Relaxed surfaces of Sr4Ir6O19 (I23)

Miller indices refer to the conventional cell with roughly a = 9.4 Å. A slab's termination, or an adsorbate's site, needn't be the most stable one. Unless it was free, the lattice is the bulk crystal's, which may come from another functional.

A (100) slab (12 Ir, 38 O and 8 Sr atoms), relaxed in r2SCAN:
58
Lattice="9.2734 0 0 0 9.2734 0 0 0 25.4482" pbc="T T F"
O 0.046 3.117 7.808
O 9.227 6.156 7.808
Ir 0 4.637 8.73
O 1.931 4.594 8.863
O 7.342 4.679 8.863
O 4.637 4.637 9.091
Sr 1.336 1.558 9.368
Sr 7.937 7.715 9.368
O 3.345 0.042 10.272
Ir 6.134 4.587 10.31
Ir 3.139 4.687 10.31
O 5.928 9.232 10.272
O 6.183 2.656 10.35
O 0.025 3.393 10.367
O 9.248 5.88 10.367
O 3.09 6.618 10.35
O 0 0 10.53
Ir 4.668 1.502 10.513
O 3.141 2.725 10.494
O 6.133 6.548 10.494
Ir 4.606 7.772 10.513
O 4.637 4.637 11.621
O 7.348 4.528 11.85
O 1.926 4.745 11.85
Sr 7.818 1.378 11.932
Ir 0 4.637 11.852
Sr 1.456 7.895 11.932
O 4.747 1.535 12.393
O 4.526 7.739 12.393
O 0.11 3.102 13.056
O 9.163 6.171 13.056
Sr 3.181 3.259 13.516
Sr 6.092 6.015 13.516
Ir 4.637 0 13.597
O 2.711 0.109 13.599
O 6.562 9.165 13.599
O 0 0 13.828
Ir 0.031 3.135 14.936
O 4.637 4.637 14.918
Ir 9.243 6.138 14.936
O 7.777 1.911 14.954
O 1.496 7.362 14.954
Ir 1.497 0.05 15.138
O 4.662 1.244 15.082
O 1.547 1.981 15.098
O 7.727 7.292 15.098
O 4.611 8.03 15.082
Ir 7.776 9.223 15.138
O 7.982 4.595 15.177
O 1.292 4.679 15.177
Sr 5.973 3.078 16.081
Sr 3.301 6.195 16.081
O 0 0 16.358
O 6.568 0.042 16.585
O 2.705 9.231 16.585
Ir 4.637 0 16.719
O 4.683 1.519 17.641
O 4.59 7.754 17.641

A (100) slab with OH added as an adsorbate (1 H, 12 Ir, 39 O and 8 Sr atoms, net moment 0.4 μB), relaxed in r2SCAN with the first 29 atoms held:
60
Lattice="9.2734 0 0 0 9.2734 0 0 0 25.4482" pbc="T T F"
O 0.046 3.117 6.558
O 9.227 6.156 6.558
Ir 0 4.637 7.479
O 1.931 4.594 7.614
O 7.342 4.679 7.614
O 4.637 4.637 7.841
Sr 1.336 1.558 8.118
Sr 7.937 7.715 8.118
O 3.345 0.042 9.022
O 5.928 9.232 9.022
O 6.183 2.656 9.1
O 0.025 3.393 9.117
Ir 6.134 4.587 9.06
Ir 3.139 4.687 9.06
O 9.248 5.88 9.117
O 3.09 6.618 9.1
O 3.14 2.725 9.245
O 6.133 6.548 9.245
O 0 0 9.28
Ir 4.668 1.502 9.263
Ir 4.606 7.772 9.263
O 4.637 4.637 10.371
O 7.348 4.528 10.6
Ir 0 4.637 10.602
O 1.926 4.745 10.6
Sr 7.818 1.378 10.682
Sr 1.456 7.895 10.682
O 4.747 1.535 11.143
O 4.526 7.739 11.143
O 0.062 3.102 11.797
O 9.093 6.124 11.837
Ir 4.657 0.005 12.344
O 2.744 0.174 12.307
Sr 3.225 3.318 12.299
Sr 6.133 6.036 12.324
O 6.587 9.197 12.362
O 0.004 0.089 12.559
O 1.553 7.401 13.417
Ir 0.059 3.16 13.673
O 1.376 4.643 13.738
O 4.658 4.671 13.727
Ir 0.068 6.151 13.75
Ir 1.535 0.049 13.837
O 4.701 1.245 13.835
O 7.822 1.934 13.824
O 1.539 1.974 13.831
O 7.819 7.322 13.825
O 4.638 8.031 13.819
Ir 7.812 9.237 13.89
O 8.06 4.619 14.02
Sr 5.987 3.128 14.902
Sr 3.159 6.228 14.881
O 0.058 9.19 15.085
O 6.607 0.02 15.343
O 2.731 9.174 15.287
Ir 4.672 9.258 15.456
O 0.576 6.284 15.667
H 0.308 7.165 15.97
O 4.693 1.497 16.384
O 4.617 7.748 16.382

A (100) slab with O2H added as an adsorbate (1 H, 12 Ir, 40 O and 8 Sr atoms, net moment 0.2 μB), relaxed in r2SCAN with the first 29 atoms held:
61
Lattice="9.2734 0 0 0 9.2734 0 0 0 25.4482" pbc="T T F"
O 0.046 3.117 6.558
O 9.227 6.156 6.558
Ir 0 4.637 7.479
O 1.931 4.594 7.614
O 7.342 4.679 7.614
O 4.637 4.637 7.841
Sr 1.336 1.558 8.118
Sr 7.937 7.715 8.118
O 3.345 0.042 9.022
O 5.928 9.232 9.022
O 6.183 2.656 9.1
O 0.025 3.393 9.117
Ir 6.134 4.587 9.06
Ir 3.139 4.687 9.06
O 9.248 5.88 9.117
O 3.09 6.618 9.1
O 3.14 2.725 9.245
O 6.133 6.548 9.245
O 0 0 9.28
Ir 4.668 1.502 9.263
Ir 4.606 7.772 9.263
O 4.637 4.637 10.371
O 7.348 4.528 10.6
Ir 0 4.637 10.602
O 1.926 4.745 10.6
Sr 7.818 1.378 10.682
Sr 1.456 7.895 10.682
O 4.747 1.535 11.143
O 4.526 7.739 11.143
O 0.086 3.082 11.771
O 9.174 6.128 11.854
Ir 4.655 0.005 12.346
O 2.739 0.152 12.312
Sr 3.221 3.325 12.301
Sr 6.118 6.025 12.329
O 6.583 9.183 12.36
O 0.004 0.059 12.563
Ir 0.041 3.16 13.64
O 1.535 7.399 13.568
O 1.357 4.623 13.72
O 4.651 4.675 13.733
Ir 1.533 0.065 13.835
O 4.703 1.259 13.826
O 7.828 1.925 13.821
O 1.534 1.988 13.814
Ir 0.028 6.138 13.794
O 4.622 8.039 13.833
O 7.802 7.311 13.864
Ir 7.802 9.228 13.886
O 8.004 4.582 13.962
Sr 5.988 3.13 14.9
Sr 3.179 6.217 14.931
O 0.057 9.219 15.104
O 6.585 0.036 15.327
O 2.744 9.269 15.277
Ir 4.663 0.009 15.461
O 0.391 6.016 15.697
H 0.562 7.926 16.02
O 4.705 1.52 16.393
O 1.024 7.112 16.374
O 4.605 7.781 16.397

A (100) slab with H added as an adsorbate (1 H, 12 Ir, 38 O and 8 Sr atoms, net moment 1.1 μB), relaxed in r2SCAN with the first 29 atoms held:
59
Lattice="9.2734 0 0 0 9.2734 0 0 0 25.4482" pbc="T T F"
O 0.046 3.117 6.558
O 9.227 6.156 6.558
Ir 0 4.637 7.479
O 1.931 4.594 7.614
O 7.342 4.679 7.614
O 4.637 4.637 7.841
Sr 1.336 1.558 8.118
Sr 7.937 7.715 8.118
O 3.345 0.042 9.022
O 5.928 9.232 9.022
O 6.183 2.656 9.1
O 0.025 3.393 9.117
Ir 6.134 4.587 9.06
Ir 3.139 4.687 9.06
O 9.248 5.88 9.117
O 3.09 6.618 9.1
O 3.14 2.725 9.245
O 6.133 6.548 9.245
O 0 0 9.28
Ir 4.668 1.502 9.263
Ir 4.606 7.772 9.263
O 4.637 4.637 10.371
O 7.348 4.528 10.6
Ir 0 4.637 10.602
O 1.926 4.745 10.6
Sr 7.818 1.378 10.682
Sr 1.456 7.895 10.682
O 4.747 1.535 11.143
O 4.526 7.739 11.143
O 0.118 3.098 11.783
O 9.172 6.16 11.832
O 2.705 0.091 12.3
Sr 3.217 3.246 12.277
Sr 6.096 6.006 12.314
O 6.557 9.149 12.286
Ir 4.632 9.27 12.344
O 0.006 9.257 12.548
O 7.767 1.949 13.61
Ir 0.016 3.187 13.656
O 4.648 4.605 13.712
Ir 9.233 6.182 13.721
Ir 7.77 0.003 13.848
O 4.625 1.282 13.816
O 1.527 2.018 13.798
O 1.475 7.407 13.81
O 4.614 7.945 13.794
Ir 1.487 0.1 13.864
O 7.966 4.626 13.93
O 1.28 4.708 13.945
O 7.727 7.349 13.888
Sr 5.97 2.999 14.878
Sr 3.304 6.157 14.85
O 9.257 0.134 15.077
O 2.73 0.108 15.302
O 6.52 0.217 15.281
Ir 4.637 9.178 15.376
O 4.578 7.736 16.447
O 4.671 1.488 16.604
H 3.748 1.612 16.856

A (100) slab with CO added as an adsorbate (1 C, 12 Ir, 39 O and 8 Sr atoms, net moment 0.4 μB), relaxed in r2SCAN with the first 29 atoms held:
60
Lattice="9.2734 0 0 0 9.2734 0 0 0 25.4482" pbc="T T F"
O 0.046 3.117 6.558
O 9.227 6.156 6.558
Ir 0 4.637 7.479
O 1.931 4.594 7.614
O 7.342 4.679 7.614
O 4.637 4.637 7.841
Sr 1.336 1.558 8.118
Sr 7.937 7.715 8.118
O 3.345 0.042 9.022
O 5.928 9.232 9.022
O 6.183 2.656 9.1
O 0.025 3.393 9.117
Ir 6.134 4.587 9.06
Ir 3.139 4.687 9.06
O 9.248 5.88 9.117
O 3.09 6.618 9.1
O 3.14 2.725 9.245
O 6.133 6.548 9.245
O 0 0 9.28
Ir 4.668 1.502 9.263
Ir 4.606 7.772 9.263
O 4.637 4.637 10.371
O 7.348 4.528 10.6
Ir 0 4.637 10.602
O 1.926 4.745 10.6
Sr 7.818 1.378 10.682
Sr 1.456 7.895 10.682
O 4.747 1.535 11.143
O 4.526 7.739 11.143
O 0.089 3.105 11.808
O 9.173 6.169 11.814
Ir 4.637 0.003 12.328
O 2.706 0.118 12.325
Sr 3.202 3.251 12.293
Sr 6.094 6.036 12.291
O 6.57 9.155 12.323
O 0.002 0.008 12.564
O 7.773 1.922 13.696
Ir 0.033 3.152 13.686
O 4.644 4.645 13.726
Ir 9.244 6.145 13.696
O 1.499 7.378 13.714
O 4.663 1.323 13.797
O 4.61 7.983 13.833
Ir 1.494 0.068 13.867
O 1.546 2.002 13.862
O 7.979 4.595 13.94
O 1.303 4.699 13.925
O 7.732 7.297 13.874
Ir 7.784 9.232 13.863
Sr 3.294 6.216 14.826
Sr 5.986 3.073 14.852
O 0.001 0.021 15.095
O 2.794 0.022 15.235
O 6.487 0.038 15.228
Ir 4.64 0.05 15.366
O 4.744 1.221 16.977
O 4.59 8.315 17.097
C 4.69 0.167 17.844
O 4.726 0.236 19.033

A (100) slab with CO added as an adsorbate (1 C, 12 Ir, 39 O and 8 Sr atoms, net moment 0.8 μB), relaxed in r2SCAN with the first 29 atoms held:
60
Lattice="9.2734 0 0 0 9.2734 0 0 0 25.4482" pbc="T T F"
O 0.046 3.117 6.558
O 9.227 6.156 6.558
Ir 0 4.637 7.479
O 1.931 4.594 7.614
O 7.342 4.679 7.614
O 4.637 4.637 7.841
Sr 1.336 1.558 8.118
Sr 7.937 7.715 8.118
O 3.345 0.042 9.022
O 5.928 9.232 9.022
O 6.183 2.656 9.1
O 0.025 3.393 9.117
Ir 6.134 4.587 9.06
Ir 3.139 4.687 9.06
O 9.248 5.88 9.117
O 3.09 6.618 9.1
O 3.14 2.725 9.245
O 6.133 6.548 9.245
O 0 0 9.28
Ir 4.668 1.502 9.263
Ir 4.606 7.772 9.263
O 4.637 4.637 10.371
O 7.348 4.528 10.6
Ir 0 4.637 10.602
O 1.926 4.745 10.6
Sr 7.818 1.378 10.682
Sr 1.456 7.895 10.682
O 4.747 1.535 11.143
O 4.526 7.739 11.143
O 0.122 3.09 11.776
O 9.144 6.072 11.906
Ir 4.643 0.009 12.334
O 2.726 0.159 12.305
Sr 3.214 3.298 12.278
Sr 6.187 6.033 12.258
O 6.563 9.212 12.326
O 0.004 0.098 12.541
O 1.539 7.416 13.509
O 7.794 1.955 13.693
Ir 0.041 3.185 13.652
O 4.682 4.665 13.671
O 7.764 7.374 13.711
Ir 1.513 0.076 13.837
O 4.671 1.259 13.818
O 1.542 2.001 13.798
O 4.634 8.045 13.812
Ir 0.024 6.17 13.933
Ir 7.787 9.264 13.855
O 1.352 4.622 13.95
O 8.012 4.576 14.081
Sr 3.274 6.22 14.767
Sr 5.991 3.106 14.863
O 0.023 9.266 15.061
O 6.589 0.084 15.309
O 2.71 9.23 15.281
Ir 4.649 0.011 15.445
C 0.096 6.428 15.754
O 4.684 1.518 16.383
O 4.601 7.767 16.359
O 0.148 6.519 16.899

A (100) slab with CH3 added as an adsorbate (1 C, 3 H, 12 Ir, 38 O and 8 Sr atoms, net moment 0.9 μB), relaxed in r2SCAN with the first 29 atoms held:
62
Lattice="9.2734 0 0 0 9.2734 0 0 0 25.4482" pbc="T T F"
O 0.046 3.117 6.558
O 9.227 6.156 6.558
Ir 0 4.637 7.479
O 1.931 4.594 7.614
O 7.342 4.679 7.614
O 4.637 4.637 7.841
Sr 1.336 1.558 8.118
Sr 7.937 7.715 8.118
O 3.345 0.042 9.022
O 5.928 9.232 9.022
O 6.183 2.656 9.1
O 0.025 3.393 9.117
Ir 6.134 4.587 9.06
Ir 3.139 4.687 9.06
O 9.248 5.88 9.117
O 3.09 6.618 9.1
O 3.14 2.725 9.245
O 6.133 6.548 9.245
O 0 0 9.28
Ir 4.668 1.502 9.263
Ir 4.606 7.772 9.263
O 4.637 4.637 10.371
O 7.348 4.528 10.6
Ir 0 4.637 10.602
O 1.926 4.745 10.6
Sr 7.818 1.378 10.682
Sr 1.456 7.895 10.682
O 4.747 1.535 11.143
O 4.526 7.739 11.143
O 0.106 3.112 11.828
O 9.156 6.175 11.786
Ir 4.642 0.001 12.342
O 2.717 0.126 12.295
Sr 3.176 3.259 12.308
Sr 6.059 6.024 12.277
O 6.569 9.176 12.301
O 9.266 0.019 12.543
O 1.502 7.331 13.607
Ir 0.036 3.098 13.715
O 4.625 4.659 13.71
Ir 9.252 6.092 13.66
Ir 1.498 0.004 13.847
O 4.662 1.321 13.803
O 7.792 1.875 13.785
O 7.74 7.259 13.807
O 4.641 7.985 13.82
O 1.543 1.933 13.882
O 7.989 4.568 13.949
O 1.303 4.653 13.929
Ir 7.785 9.18 13.856
Sr 5.967 3.105 14.85
Sr 3.294 6.265 14.855
O 0.009 9.155 15.079
O 2.749 9.079 15.274
O 6.535 9.202 15.276
Ir 4.63 0.085 15.378
O 4.69 1.519 16.473
O 4.538 7.803 16.63
H 6.568 7.465 16.946
C 5.633 7.598 17.499
H 5.43 6.708 18.103
H 5.758 8.453 18.171

A (100) slab with CH3 added as an adsorbate (1 C, 3 H, 12 Ir, 38 O and 8 Sr atoms, net moment 0.7 μB), relaxed in r2SCAN with the first 29 atoms held:
62
Lattice="9.2734 0 0 0 9.2734 0 0 0 25.4482" pbc="T T F"
O 0.046 3.117 6.558
O 9.227 6.156 6.558
Ir 0 4.637 7.479
O 1.931 4.594 7.614
O 7.342 4.679 7.614
O 4.637 4.637 7.841
Sr 1.336 1.558 8.118
Sr 7.937 7.715 8.118
O 3.345 0.042 9.022
O 5.928 9.232 9.022
O 6.183 2.656 9.1
O 0.025 3.393 9.117
Ir 6.134 4.587 9.06
Ir 3.139 4.687 9.06
O 9.248 5.88 9.117
O 3.09 6.618 9.1
O 3.14 2.725 9.245
O 6.133 6.548 9.245
O 0 0 9.28
Ir 4.668 1.502 9.263
Ir 4.606 7.772 9.263
O 4.637 4.637 10.371
O 7.348 4.528 10.6
Ir 0 4.637 10.602
O 1.926 4.745 10.6
Sr 7.818 1.378 10.682
Sr 1.456 7.895 10.682
O 4.747 1.535 11.143
O 4.526 7.739 11.143
O 0.103 3.11 11.821
O 9.165 6.173 11.792
Ir 4.635 0.003 12.34
O 2.71 0.124 12.304
Sr 3.184 3.258 12.298
Sr 6.072 6.031 12.273
O 6.563 9.176 12.316
O 9.261 0.015 12.545
O 1.503 7.347 13.644
Ir 0.033 3.115 13.705
O 4.635 4.656 13.692
Ir 9.254 6.109 13.669
Ir 1.49 0.027 13.845
O 4.661 1.329 13.806
O 7.787 1.888 13.762
O 7.745 7.273 13.81
O 4.635 7.986 13.835
O 1.542 1.956 13.87
O 7.986 4.581 13.94
O 1.303 4.663 13.928
Ir 7.78 9.192 13.862
Sr 5.977 3.11 14.845
Sr 3.315 6.243 14.837
O 0.007 9.193 15.086
O 2.751 9.174 15.262
O 6.531 9.215 15.27
Ir 4.634 0.089 15.373
O 4.734 1.51 16.492
O 4.537 7.815 16.645
H 2.744 8.348 17.576
C 3.771 8.047 17.813
H 3.752 7.124 18.403
H 4.223 8.839 18.419
